Relaxed structures from a DFT study of an adatom of Al on free-standing monolayer 1T-ZrSe2

They can include metastable forms and reference structures, such as a clean host or a free molecule. Learned potentials proposed many of the starting structures, and made any amorphous part.

A slab (AlSe72Zr36, charge -1), relaxed in r2SCAN+rVV10:
109
Lattice="22.7573 0 0 -11.3786 19.7084 0 0 0 19" pbc="T T F"
Se 1.952 1.134 7.084
Se 20.815 1.131 7.076
Se 11.38 17.455 7.091
Se 5.726 1.122 7.196
Se 9.492 1.11 7.244
Se 13.272 1.11 7.239
Se 17.039 1.123 7.194
Se 0.006 4.391 7.176
Se 3.833 4.405 7.199
Se 15.16 4.394 7.248
Se 18.933 4.406 7.195
Se -1.902 7.673 7.22
Se 1.911 7.672 7.218
Se 5.709 7.669 7.247
Se 17.057 7.67 7.245
Se -3.796 10.948 7.242
Se 3.804 10.948 7.24
Se 0.004 10.954 7.234
Se -5.687 14.224 7.229
Se -1.892 14.237 7.234
Se 1.9 14.237 7.234
Se 5.696 14.224 7.223
Se 9.49 14.192 7.207
Se 13.276 14.192 7.205
Se -7.577 17.518 7.19
Se -3.781 17.528 7.223
Se 0.004 17.529 7.237
Se 3.789 17.527 7.219
Se 7.587 17.516 7.186
Se 7.606 4.393 7.251
Se 11.382 4.391 7.265
Se 9.492 7.665 7.268
Se 13.273 7.665 7.27
Se 7.598 10.939 7.252
Se 11.383 10.933 7.26
Se 15.168 10.939 7.254
Zr -11.373 19.702 8.46
Zr 3.838 0.024 8.708
Zr 18.93 0.025 8.701
Zr 1.936 3.305 8.707
Zr 20.829 3.305 8.699
Zr 9.485 16.37 8.711
Zr 13.285 16.37 8.709
Zr 7.605 0 8.802
Zr 11.383 0.003 8.813
Zr 15.161 0 8.796
Zr 5.711 3.293 8.805
Zr 9.491 3.285 8.83
Zr 13.275 3.285 8.828
Zr 17.055 3.293 8.801
Zr -3.793 6.578 8.797
Zr 0.003 6.57 8.764
Zr 3.801 6.579 8.798
Zr 7.595 6.568 8.834
Zr 11.384 6.564 8.846
Zr 15.172 6.568 8.832
Zr -5.682 9.85 8.819
Zr 9.485 9.842 8.838
Zr 13.281 9.842 8.839
Zr -1.89 9.855 8.798
Zr 1.899 9.856 8.797
Zr 5.691 9.851 8.817
Zr -7.568 13.123 8.808
Zr -3.784 13.142 8.802
Zr 0.004 13.141 8.806
Zr 3.792 13.143 8.799
Zr 7.575 13.123 8.805
Zr 11.383 13.108 8.818
Zr -5.68 16.426 8.772
Zr -1.89 16.426 8.801
Zr 1.899 16.426 8.799
Zr 5.69 16.428 8.768
Se 0.003 2.117 10.24
Se -9.543 18.65 10.245
Se 9.547 18.652 10.243
Se 3.77 2.172 10.316
Se 18.995 2.172 10.311
Se -1.884 5.432 10.326
Se 1.892 5.434 10.327
Se -7.61 15.354 10.333
Se 7.617 15.353 10.33
Se 11.383 15.358 10.32
Se -5.722 18.622 10.33
Se 5.73 18.624 10.327
Se 7.579 2.179 10.381
Se 11.384 2.178 10.395
Se 15.189 2.178 10.376
Se 5.679 5.464 10.383
Se 9.481 5.466 10.406
Se 13.286 5.466 10.407
Se 17.088 5.463 10.378
Se -3.778 8.75 10.375
Se 0.004 8.736 10.356
Se 3.788 8.751 10.374
Se 7.58 8.759 10.399
Se 11.383 8.758 10.41
Se 15.186 8.758 10.4
Se -1.892 12.04 10.371
Se 1.902 12.04 10.371
Se -5.684 12.051 10.383
Se 5.693 12.051 10.378
Se 9.484 12.054 10.388
Se 13.283 12.053 10.388
Se -3.804 15.336 10.362
Se 0.005 15.329 10.37
Se 3.812 15.337 10.358
Se -1.9 18.608 10.379
Se 1.91 18.608 10.374
Al -11.375 19.704 11.924

A slab (AlSe72Zr36, charge -1), relaxed in r2SCAN+rVV10:
109
Lattice="22.7573 0 0 -11.3786 19.7084 0 0 0 19" pbc="T T F"
Se 1.914 1.106 7.157
Se 5.7 1.11 7.203
Se 9.486 1.106 7.2
Se 13.272 1.109 7.203
Se 17.059 1.104 7.157
Se 20.862 1.101 7.171
Se 0.015 4.392 7.164
Se 3.813 4.392 7.194
Se 7.589 4.39 7.22
Se 11.383 4.389 7.218
Se 15.159 4.392 7.194
Se 18.957 4.391 7.161
Se -1.893 7.669 7.181
Se 1.916 7.669 7.206
Se 5.7 7.664 7.219
Se 9.486 7.667 7.238
Se 13.273 7.664 7.218
Se 17.057 7.668 7.205
Se 3.804 10.947 7.212
Se 7.597 10.946 7.226
Se 11.375 10.946 7.227
Se 15.168 10.946 7.209
Se -3.792 10.951 7.2
Se 0.007 10.951 7.2
Se -5.688 14.232 7.197
Se -1.893 14.235 7.204
Se 1.903 14.233 7.198
Se 5.699 14.22 7.21
Se 9.485 14.215 7.195
Se 13.272 14.221 7.21
Se -7.581 17.519 7.188
Se -3.787 17.523 7.197
Se 0.003 17.522 7.198
Se 3.795 17.519 7.187
Se 7.586 17.501 7.17
Se 11.384 17.5 7.167
Zr -1.892 3.314 8.684
Zr 1.948 3.313 8.716
Zr 17.025 3.312 8.714
Zr 0.006 6.58 8.749
Zr 9.486 16.361 8.72
Zr -11.349 19.693 8.678
Zr 7.565 19.692 8.682
Zr 3.806 0.001 8.75
Zr 11.38 -0.001 8.765
Zr 15.166 0.001 8.752
Zr 5.712 3.282 8.79
Zr 9.487 3.286 8.784
Zr 13.261 3.282 8.79
Zr -3.793 6.578 8.75
Zr 3.802 6.585 8.793
Zr 7.593 6.569 8.804
Zr 11.379 6.57 8.803
Zr 15.169 6.585 8.792
Zr -5.683 9.859 8.768
Zr -1.893 9.855 8.763
Zr 1.898 9.859 8.77
Zr 5.695 9.851 8.791
Zr 9.487 9.85 8.807
Zr 13.279 9.85 8.79
Zr -7.576 13.138 8.771
Zr -3.788 13.142 8.769
Zr 0.002 13.141 8.769
Zr 3.791 13.138 8.772
Zr 7.576 13.122 8.799
Zr 11.396 13.122 8.798
Zr -9.47 16.417 8.753
Zr -5.684 16.425 8.763
Zr -1.894 16.425 8.768
Zr 1.897 16.425 8.764
Zr 5.683 16.417 8.753
Zr -3.786 19.706 8.766
Se -0.015 2.177 10.329
Se 3.778 2.189 10.324
Se 15.196 2.19 10.325
Se 18.989 2.178 10.33
Se -1.892 5.451 10.302
Se 1.89 5.455 10.33
Se 17.083 5.454 10.329
Se -3.786 8.748 10.332
Se 0.001 8.748 10.331
Se -5.682 12.044 10.336
Se -1.893 12.04 10.339
Se 1.897 12.044 10.338
Se -7.588 15.337 10.335
Se -3.79 15.33 10.334
Se 0.006 15.33 10.336
Se 3.803 15.337 10.334
Se 7.6 15.346 10.329
Se 11.373 15.347 10.328
Se -9.499 18.625 10.301
Se -5.696 18.616 10.335
Se -1.892 18.61 10.333
Se 1.91 18.617 10.335
Se 5.713 18.624 10.303
Se 9.486 18.639 10.334
Se 7.588 2.179 10.353
Se 11.385 2.179 10.351
Se 5.687 5.468 10.355
Se 9.487 5.466 10.37
Se 13.287 5.468 10.354
Se 3.787 8.761 10.356
Se 7.584 8.76 10.369
Se 11.389 8.76 10.37
Se 15.187 8.761 10.354
Se 5.686 12.049 10.363
Se 9.487 12.048 10.36
Se 13.287 12.05 10.362
Al 20.865 1.095 11.843

A slab (AlSe72Zr36, charge -2, net moment 1 μB), relaxed in r2SCAN+rVV10:
109
Lattice="22.7573 0 0 -11.3786 19.7084 0 0 0 19" pbc="T T F"
Se 1.952 1.119 7.091
Se 20.818 1.121 7.091
Se 11.386 17.457 7.092
Se 5.724 1.109 7.192
Se 9.494 1.1 7.23
Se 13.276 1.101 7.231
Se 17.045 1.112 7.192
Se 0.006 4.38 7.185
Se 3.83 4.392 7.192
Se 7.604 4.383 7.235
Se 11.385 4.382 7.247
Se 15.166 4.384 7.238
Se 18.939 4.393 7.194
Se -1.899 7.664 7.218
Se 1.909 7.664 7.215
Se 5.706 7.66 7.23
Se 9.494 7.658 7.246
Se 13.278 7.658 7.25
Se 17.063 7.661 7.236
Se -3.791 10.942 7.234
Se 0.005 10.946 7.229
Se 3.802 10.942 7.229
Se 7.598 10.935 7.231
Se 11.386 10.93 7.238
Se 15.173 10.935 7.236
Se -5.684 14.221 7.22
Se -1.89 14.229 7.23
Se 1.9 14.229 7.227
Se 5.696 14.221 7.213
Se 9.491 14.194 7.193
Se 13.28 14.194 7.196
Se -7.576 17.512 7.189
Se -3.781 17.519 7.218
Se 0.005 17.519 7.23
Se 3.792 17.52 7.214
Se 7.589 17.513 7.184
Zr -11.373 19.705 8.486
Zr 3.835 0.021 8.717
Zr 18.933 0.022 8.714
Zr 1.942 3.299 8.713
Zr 20.826 3.3 8.715
Zr 9.491 16.375 8.713
Zr 13.278 16.375 8.718
Zr 5.713 3.289 8.796
Zr 9.494 3.282 8.815
Zr 13.278 3.283 8.816
Zr 17.058 3.29 8.801
Zr -3.792 6.575 8.796
Zr 0.006 6.56 8.768
Zr 3.805 6.574 8.792
Zr 7.597 6.568 8.815
Zr 11.385 6.565 8.826
Zr 15.174 6.567 8.819
Zr -5.684 9.849 8.808
Zr -1.889 9.849 8.797
Zr 1.901 9.849 8.794
Zr 5.697 9.85 8.802
Zr 9.489 9.846 8.816
Zr 13.282 9.845 8.819
Zr -7.574 13.125 8.797
Zr -3.787 13.136 8.798
Zr 0.006 13.135 8.803
Zr 3.799 13.137 8.793
Zr 7.586 13.126 8.792
Zr 11.386 13.115 8.8
Zr -5.687 16.423 8.772
Zr -1.892 16.421 8.796
Zr 1.904 16.421 8.794
Zr 5.699 16.422 8.766
Zr -3.775 19.705 8.794
Zr 0.006 19.706 8.804
Zr 3.788 19.705 8.793
Se 0.007 2.118 10.262
Se 3.78 2.175 10.323
Se 18.992 2.173 10.325
Se -1.883 5.437 10.334
Se 1.898 5.437 10.332
Se -7.605 15.347 10.336
Se 7.617 15.347 10.331
Se 11.384 15.349 10.324
Se -9.535 18.644 10.263
Se -5.714 18.622 10.335
Se 5.727 18.62 10.332
Se 9.547 18.643 10.26
Se 7.584 2.181 10.373
Se 11.384 2.179 10.384
Se 15.185 2.179 10.375
Se 5.686 5.467 10.372
Se 9.483 5.468 10.39
Se 13.284 5.468 10.393
Se 17.084 5.466 10.377
Se 0.008 8.738 10.357
Se -3.78 8.75 10.374
Se 3.794 8.75 10.369
Se 7.585 8.759 10.383
Se 11.383 8.759 10.392
Se 15.183 8.759 10.388
Se -5.684 12.048 10.375
Se -1.891 12.039 10.369
Se 1.906 12.039 10.366
Se 5.697 12.048 10.369
Se 9.486 12.051 10.374
Se 13.281 12.051 10.377
Se -3.801 15.334 10.359
Se 0.008 15.328 10.367
Se 3.814 15.333 10.355
Se -1.897 18.607 10.371
Se 1.91 18.607 10.37
Al -11.376 19.703 11.909

A slab (AlSe72Zr36, charge -2, net moment 1 μB), relaxed in r2SCAN+rVV10:
109
Lattice="22.7573 0 0 -11.3786 19.7084 0 0 0 19" pbc="T T F"
Se 1.913 1.103 7.165
Se 5.699 1.107 7.205
Se 9.485 1.102 7.204
Se 13.273 1.106 7.204
Se 17.06 1.102 7.164
Se 20.865 1.099 7.178
Se 0.014 4.39 7.168
Se 3.81 4.389 7.193
Se 7.588 4.386 7.214
Se 11.383 4.386 7.213
Se 15.162 4.389 7.19
Se 18.96 4.39 7.166
Se -1.892 7.667 7.188
Se 1.911 7.666 7.205
Se 5.697 7.662 7.211
Se 9.486 7.665 7.225
Se 13.275 7.663 7.211
Se 17.061 7.666 7.203
Se 3.801 10.947 7.206
Se 7.595 10.948 7.215
Se 11.377 10.948 7.215
Se 15.171 10.947 7.205
Se -3.79 10.95 7.202
Se 0.004 10.95 7.202
Se -5.686 14.234 7.2
Se -1.893 14.236 7.207
Se 1.9 14.234 7.201
Se 5.698 14.224 7.205
Se 9.486 14.218 7.189
Se 13.274 14.224 7.205
Se -7.579 17.519 7.192
Se -3.788 17.522 7.203
Se 0.003 17.521 7.203
Se 3.794 17.519 7.191
Se 7.586 17.507 7.169
Se 11.386 17.506 7.168
Zr -1.892 3.313 8.697
Zr 1.946 3.313 8.722
Zr 17.026 3.313 8.718
Zr 9.486 16.366 8.717
Zr -11.349 19.695 8.693
Zr 7.567 19.696 8.695
Zr 3.804 0.004 8.76
Zr 7.592 -0.001 8.773
Zr 11.38 -0.001 8.772
Zr 15.169 0.003 8.759
Zr 5.709 3.283 8.791
Zr 9.486 3.287 8.783
Zr 13.263 3.282 8.789
Zr -3.792 6.575 8.758
Zr 0.005 6.577 8.759
Zr 3.8 6.584 8.79
Zr 7.591 6.57 8.794
Zr 11.379 6.57 8.793
Zr 15.17 6.584 8.789
Zr -5.683 9.857 8.77
Zr -1.893 9.853 8.769
Zr 1.899 9.857 8.77
Zr 5.694 9.852 8.782
Zr 9.486 9.852 8.794
Zr 13.279 9.852 8.782
Zr -7.577 13.139 8.771
Zr -3.788 13.141 8.775
Zr 0.003 13.14 8.775
Zr 3.792 13.139 8.771
Zr 7.577 13.126 8.792
Zr 11.395 13.125 8.791
Zr -9.473 16.419 8.758
Zr -5.687 16.427 8.771
Zr -1.894 16.424 8.776
Zr 1.9 16.427 8.771
Zr 5.687 16.419 8.757
Se -0.013 2.18 10.344
Se 3.779 2.193 10.334
Se 15.195 2.194 10.332
Se 18.986 2.18 10.345
Se -1.892 5.454 10.316
Se 1.894 5.457 10.337
Se 17.079 5.457 10.334
Se -3.788 8.75 10.34
Se 0.003 8.751 10.34
Se -5.684 12.044 10.342
Se -1.893 12.04 10.345
Se 1.899 12.044 10.342
Se -7.589 15.336 10.34
Se -3.791 15.33 10.343
Se 0.006 15.33 10.343
Se 3.804 15.335 10.339
Se 7.602 15.344 10.331
Se 11.37 15.345 10.33
Se -9.498 18.624 10.315
Se -5.695 18.616 10.343
Se -1.893 18.612 10.344
Se 1.909 18.617 10.342
Se 5.712 18.624 10.314
Se 9.486 18.635 10.344
Se 7.588 2.183 10.357
Se 11.384 2.183 10.355
Se 5.688 5.472 10.356
Se 9.486 5.47 10.364
Se 13.285 5.472 10.354
Se 3.789 8.763 10.355
Se 7.584 8.762 10.362
Se 11.387 8.762 10.361
Se 15.183 8.762 10.353
Se 5.687 12.049 10.357
Se 9.487 12.048 10.355
Se 13.285 12.049 10.357
Al 20.863 1.094 11.836

A slab (AlSe72Zr36, charge +2, net moment 1 μB), relaxed in HSE06:
109
Lattice="22.7534 0 0 -11.3767 19.705 0 0 0 19" pbc="T T F"
Se 1.905 1.105 7.064
Se 5.694 1.106 7.085
Se 9.478 1.103 7.085
Se 13.265 1.106 7.077
Se 17.056 1.106 7.056
Se 20.859 1.094 7.056
Se 0.014 4.38 7.064
Se 3.807 4.387 7.087
Se 7.583 4.385 7.103
Se 11.374 4.385 7.099
Se 15.155 4.388 7.08
Se 18.949 4.382 7.06
Se -1.895 7.662 7.072
Se 1.909 7.661 7.087
Se 5.693 7.658 7.105
Se 9.479 7.662 7.112
Se 13.267 7.661 7.101
Se 17.053 7.663 7.083
Se -3.795 10.945 7.076
Se 0.002 10.943 7.076
Se 3.799 10.939 7.088
Se 7.589 10.941 7.102
Se 11.372 10.943 7.102
Se 15.161 10.942 7.088
Se -5.691 14.228 7.076
Se -1.897 14.229 7.072
Se 1.897 14.226 7.072
Se 5.695 14.217 7.08
Se 9.482 14.213 7.084
Se 13.267 14.219 7.084
Se -7.585 17.515 7.071
Se -3.794 17.517 7.074
Se -0.002 17.517 7.07
Se 3.792 17.513 7.063
Se 7.591 17.5 7.058
Se 11.373 17.502 7.062
Zr -1.898 3.309 8.574
Zr 1.948 3.313 8.607
Zr 17.016 3.313 8.604
Zr -3.796 6.584 8.631
Zr 0.005 6.582 8.634
Zr -5.685 9.859 8.642
Zr -1.896 9.858 8.636
Zr 1.894 9.859 8.643
Zr -7.576 13.134 8.643
Zr -3.789 13.137 8.638
Zr -0.002 13.137 8.637
Zr 3.785 13.135 8.639
Zr -9.468 16.409 8.631
Zr -5.683 16.417 8.636
Zr -1.896 16.417 8.635
Zr 1.892 16.417 8.629
Zr 5.678 16.41 8.624
Zr 9.482 16.36 8.606
Zr -11.356 19.69 8.576
Zr -7.57 19.701 8.633
Zr -3.787 19.698 8.641
Zr -0.005 19.699 8.636
Zr 3.777 19.701 8.622
Zr 7.561 19.691 8.569
Zr 5.713 3.281 8.673
Zr 9.482 3.285 8.661
Zr 13.253 3.283 8.663
Zr 3.802 6.589 8.674
Zr 7.59 6.571 8.681
Zr 11.375 6.571 8.676
Zr 15.161 6.588 8.667
Zr 9.483 9.849 8.678
Zr 5.69 9.851 8.663
Zr 13.273 9.851 8.662
Zr 7.572 13.118 8.667
Zr 11.392 13.118 8.67
Se -0.017 2.18 10.203
Se 3.779 2.189 10.203
Se 7.589 2.18 10.224
Se 11.38 2.18 10.219
Se 15.186 2.187 10.195
Se 18.978 2.178 10.198
Se -1.896 5.456 10.183
Se 1.89 5.461 10.204
Se 5.687 5.471 10.233
Se 9.485 5.467 10.236
Se 13.28 5.47 10.227
Se 17.074 5.461 10.199
Se -3.787 8.752 10.203
Se -0.002 8.753 10.204
Se 3.786 8.765 10.226
Se 7.582 8.762 10.238
Se 11.384 8.76 10.236
Se 15.179 8.763 10.223
Se -5.683 12.044 10.207
Se -1.894 12.041 10.202
Se 1.895 12.046 10.206
Se 5.682 12.049 10.223
Se 9.482 12.048 10.229
Se 13.283 12.046 10.224
Se -7.585 15.332 10.203
Se -3.791 15.328 10.201
Se 0.004 15.328 10.198
Se 3.796 15.334 10.197
Se 7.591 15.342 10.198
Se 11.371 15.34 10.202
Se -9.494 18.619 10.183
Se -5.692 18.61 10.203
Se -1.892 18.607 10.204
Se 1.905 18.61 10.195
Se 5.703 18.619 10.175
Se 9.479 18.633 10.2
Al 20.866 1.1 11.944

A slab (AlSe72Zr36, charge +1), relaxed in HSE06:
109
Lattice="22.7534 0 0 -11.3767 19.705 0 0 0 19" pbc="T T F"
Se 1.908 1.106 7.097
Se 5.696 1.108 7.128
Se 9.479 1.105 7.133
Se 13.263 1.109 7.127
Se 17.052 1.107 7.096
Se 20.856 1.096 7.091
Se 0.014 4.387 7.097
Se 3.812 4.392 7.125
Se 7.585 4.388 7.149
Se 11.375 4.388 7.149
Se 15.148 4.393 7.126
Se 18.945 4.387 7.098
Se -1.898 7.667 7.115
Se 1.91 7.666 7.129
Se 5.694 7.662 7.149
Se 17.049 7.666 7.131
Se -3.796 10.948 7.126
Se 0 10.948 7.124
Se 3.799 10.944 7.134
Se 7.589 10.944 7.15
Se 15.16 10.944 7.138
Se -5.691 14.23 7.126
Se -1.898 14.232 7.125
Se 1.896 14.231 7.123
Se 5.694 14.219 7.128
Se 9.48 14.209 7.126
Se 13.266 14.218 7.131
Se -7.583 17.515 7.115
Se -3.793 17.518 7.123
Se -0.002 17.518 7.122
Se 3.789 17.515 7.112
Se 7.586 17.501 7.097
Se 11.374 17.5 7.098
Se 9.48 7.665 7.161
Se 13.266 7.663 7.151
Se 11.371 10.944 7.152
Zr -1.897 3.313 8.603
Zr 1.952 3.318 8.636
Zr 17.006 3.319 8.636
Zr 9.479 16.355 8.636
Zr -11.354 19.692 8.604
Zr 7.559 19.693 8.603
Zr 5.712 3.282 8.714
Zr 9.48 3.286 8.706
Zr 13.246 3.283 8.715
Zr -3.797 6.585 8.672
Zr 0.003 6.585 8.671
Zr 3.801 6.593 8.715
Zr 7.588 6.572 8.725
Zr 11.371 6.572 8.727
Zr 15.158 6.593 8.717
Zr 9.479 9.849 8.727
Zr -5.686 9.862 8.69
Zr -1.897 9.859 8.684
Zr 1.891 9.862 8.687
Zr 5.688 9.853 8.707
Zr 13.271 9.853 8.71
Zr -7.577 13.137 8.69
Zr -3.79 13.14 8.689
Zr -0.004 13.139 8.687
Zr 3.782 13.138 8.686
Zr 7.568 13.117 8.715
Zr 11.391 13.117 8.718
Zr -9.471 16.411 8.672
Zr -5.685 16.419 8.684
Zr -1.897 16.419 8.686
Zr 1.89 16.419 8.681
Zr 5.676 16.412 8.669
Zr -7.57 19.702 8.67
Zr -3.788 19.699 8.686
Zr -0.006 19.699 8.685
Zr 3.776 19.702 8.669
Se -0.018 2.181 10.232
Se 3.771 2.191 10.237
Se 15.188 2.19 10.237
Se 18.978 2.18 10.232
Se -1.897 5.452 10.218
Se 1.885 5.457 10.237
Se 17.074 5.457 10.239
Se -3.789 8.751 10.247
Se -0.004 8.751 10.245
Se -1.896 12.041 10.25
Se -7.591 15.335 10.246
Se -3.795 15.329 10.249
Se 0.002 15.329 10.248
Se 3.796 15.335 10.243
Se 7.593 15.345 10.237
Se 11.365 15.345 10.239
Se -9.501 18.623 10.217
Se -5.698 18.613 10.244
Se 1.904 18.613 10.242
Se 5.706 18.623 10.216
Se 9.479 18.632 10.232
Se 7.584 2.181 10.267
Se 11.375 2.18 10.267
Se 5.682 5.472 10.273
Se 9.479 5.467 10.281
Se 13.277 5.471 10.274
Se 3.783 8.764 10.268
Se 7.577 8.762 10.281
Se 11.381 8.762 10.283
Se 15.177 8.764 10.271
Se -5.687 12.045 10.254
Se 1.893 12.045 10.251
Se 5.678 12.049 10.268
Se 9.479 12.049 10.275
Se 13.28 12.049 10.271
Se -1.897 18.609 10.25
Al 20.856 1.096 11.909

A slab (AlSe72Zr36, charge +2, net moment 1 μB), relaxed in rev-vdW-DF2:
109
Lattice="22.6628 0 0 -11.3314 19.6266 0 0 0 19" pbc="T T F"
Se 1.911 1.119 7.347
Se 16.974 1.119 7.346
Se 20.775 1.091 7.346
Se 0.036 4.369 7.347
Se 18.851 4.369 7.346
Se 7.567 17.414 7.347
Se 11.319 17.414 7.348
Se 5.682 1.122 7.394
Se 9.443 1.121 7.402
Se 13.203 1.122 7.393
Se 3.841 4.399 7.386
Se 7.563 4.383 7.449
Se 11.323 4.383 7.448
Se 15.044 4.4 7.384
Se -1.888 7.632 7.356
Se 1.923 7.633 7.394
Se 5.688 7.631 7.449
Se 13.198 7.631 7.448
Se 16.962 7.633 7.393
Se -3.785 10.901 7.362
Se 0.008 10.901 7.363
Se 3.802 10.891 7.403
Se 7.568 10.888 7.449
Se 11.318 10.888 7.449
Se 15.083 10.891 7.402
Se 5.684 14.147 7.394
Se 9.443 14.102 7.386
Se 13.202 14.147 7.394
Se -5.673 14.171 7.363
Se -1.888 14.176 7.357
Se 1.896 14.171 7.363
Se -7.556 17.448 7.357
Se 3.779 17.448 7.357
Se -3.776 17.456 7.363
Se 0 17.456 7.363
Se 9.443 7.634 7.478
Zr -1.889 3.343 8.811
Zr -11.27 19.593 8.815
Zr 7.493 19.593 8.813
Zr 2.018 3.347 8.876
Zr 16.867 3.347 8.873
Zr -3.786 6.583 8.944
Zr 0.009 6.583 8.944
Zr -1.889 9.828 8.937
Zr -3.77 13.089 8.944
Zr -0.007 13.089 8.944
Zr 9.443 16.207 8.875
Zr -9.413 16.33 8.945
Zr -5.654 16.35 8.938
Zr -1.889 16.349 8.944
Zr 1.876 16.35 8.938
Zr 5.636 16.33 8.945
Zr -7.516 19.616 8.944
Zr 3.739 19.616 8.944
Zr 5.721 3.267 9.038
Zr 9.443 3.275 9.025
Zr 13.164 3.267 9.037
Zr 3.8 6.595 9.038
Zr 15.086 6.595 9.037
Zr -5.658 9.833 8.956
Zr 1.881 9.833 8.956
Zr 5.667 9.813 9.025
Zr 13.218 9.813 9.025
Zr 7.521 13.04 9.038
Zr 11.365 13.04 9.038
Zr -7.534 13.083 8.956
Zr 3.757 13.083 8.957
Zr -3.765 19.612 8.956
Zr -0.012 19.613 8.956
Zr 7.564 6.549 9.069
Zr 11.321 6.549 9.069
Zr 9.443 9.803 9.069
Se -0.006 2.179 10.538
Se 3.745 2.181 10.534
Se 15.141 2.181 10.533
Se 18.891 2.179 10.537
Se -1.889 5.422 10.493
Se 1.871 5.426 10.534
Se 17.014 5.426 10.533
Se -3.766 8.72 10.536
Se -0.011 8.72 10.537
Se -5.654 12.002 10.543
Se -1.889 11.994 10.528
Se 1.877 12.002 10.543
Se -7.552 15.278 10.537
Se -3.778 15.267 10.528
Se 0.001 15.267 10.528
Se 3.775 15.278 10.537
Se 7.569 15.295 10.534
Se 11.316 15.295 10.534
Se -5.674 18.53 10.537
Se -1.888 18.524 10.543
Se 1.897 18.53 10.537
Se 9.443 18.545 10.539
Se -9.469 18.553 10.494
Se 5.692 18.553 10.494
Se 7.557 2.15 10.597
Se 11.329 2.15 10.597
Se 5.653 5.446 10.615
Se 9.443 5.435 10.638
Se 13.232 5.446 10.615
Se 3.751 8.742 10.597
Se 7.539 8.733 10.638
Se 11.347 8.733 10.638
Se 15.135 8.742 10.597
Se 5.637 12.009 10.597
Se 9.443 12.01 10.615
Se 13.249 12.009 10.597
Al 20.773 1.093 11.654

A slab (AlSe72Zr36, charge +1), relaxed in rev-vdW-DF2:
109
Lattice="22.6628 0 0 -11.3314 19.6266 0 0 0 19" pbc="T T F"
Se 1.904 1.101 7.086
Se 5.677 1.107 7.123
Se 9.444 1.104 7.132
Se 13.211 1.106 7.125
Se 16.982 1.1 7.088
Se 20.775 1.091 7.085
Se 0.016 4.371 7.087
Se 3.802 4.377 7.123
Se 15.084 4.376 7.123
Se 18.87 4.371 7.088
Se -1.888 7.635 7.106
Se 1.908 7.634 7.126
Se 16.979 7.633 7.125
Se -3.78 10.902 7.115
Se 0.004 10.902 7.117
Se 3.789 10.897 7.134
Se 15.098 10.897 7.132
Se 9.443 14.146 7.123
Se -5.668 14.172 7.114
Se -1.887 14.175 7.113
Se 1.892 14.172 7.117
Se 5.675 14.158 7.126
Se 13.212 14.158 7.123
Se -7.553 17.445 7.103
Se -3.776 17.45 7.114
Se 0 17.45 7.115
Se 3.776 17.445 7.106
Se 7.554 17.428 7.088
Se 11.331 17.428 7.086
Se 7.557 4.372 7.153
Se 11.329 4.371 7.153
Se 5.675 7.631 7.154
Se 9.443 7.633 7.167
Se 13.211 7.631 7.153
Se 7.561 10.897 7.154
Se 11.325 10.897 7.153
Zr -1.888 3.301 8.613
Zr 1.944 3.303 8.647
Zr 16.943 3.303 8.648
Zr 9.444 16.291 8.647
Zr -11.307 19.613 8.613
Zr 7.529 19.612 8.613
Zr 5.691 3.268 8.737
Zr 9.443 3.273 8.731
Zr 13.196 3.269 8.738
Zr -3.781 6.558 8.684
Zr 0.004 6.558 8.685
Zr 3.786 6.565 8.739
Zr 15.099 6.565 8.738
Zr -5.661 9.822 8.702
Zr -1.888 9.819 8.694
Zr 1.886 9.821 8.704
Zr 5.667 9.813 8.733
Zr 13.22 9.813 8.731
Zr -7.545 13.084 8.7
Zr -3.774 13.086 8.696
Zr -0.003 13.086 8.698
Zr 3.769 13.084 8.704
Zr 7.539 13.065 8.739
Zr 11.347 13.065 8.738
Zr -9.431 16.345 8.682
Zr 5.655 16.345 8.685
Zr -5.66 16.353 8.691
Zr -1.888 16.352 8.696
Zr 1.885 16.353 8.694
Zr -7.54 19.622 8.682
Zr -3.773 19.62 8.7
Zr -0.006 19.62 8.702
Zr 3.761 19.623 8.685
Zr 7.559 6.545 8.754
Zr 11.327 6.545 8.753
Zr 9.443 9.809 8.754
Se -0.01 2.174 10.264
Se 3.755 2.178 10.273
Se 7.554 2.167 10.309
Se 11.332 2.167 10.31
Se 15.131 2.178 10.274
Se 18.897 2.175 10.264
Se -1.888 5.427 10.252
Se 1.876 5.433 10.275
Se 5.659 5.447 10.318
Se 9.443 5.443 10.329
Se 13.228 5.448 10.318
Se 17.011 5.434 10.274
Se -3.772 8.715 10.279
Se -0.006 8.715 10.28
Se 3.765 8.729 10.311
Se 7.548 8.727 10.33
Se 11.34 8.727 10.329
Se 15.121 8.73 10.31
Se -5.661 11.997 10.285
Se -1.889 11.993 10.28
Se 1.884 11.997 10.288
Se 5.655 12.002 10.311
Se 9.444 12.003 10.318
Se 13.233 12.002 10.309
Se -7.558 15.274 10.277
Se -3.779 15.267 10.279
Se 0.001 15.267 10.28
Se 3.782 15.275 10.28
Se 7.564 15.286 10.274
Se 11.323 15.286 10.273
Se -9.463 18.548 10.251
Se -5.675 18.536 10.277
Se -1.888 18.531 10.285
Se 1.899 18.536 10.279
Se 5.687 18.549 10.253
Se 9.444 18.549 10.264
Al 20.773 1.09 11.915
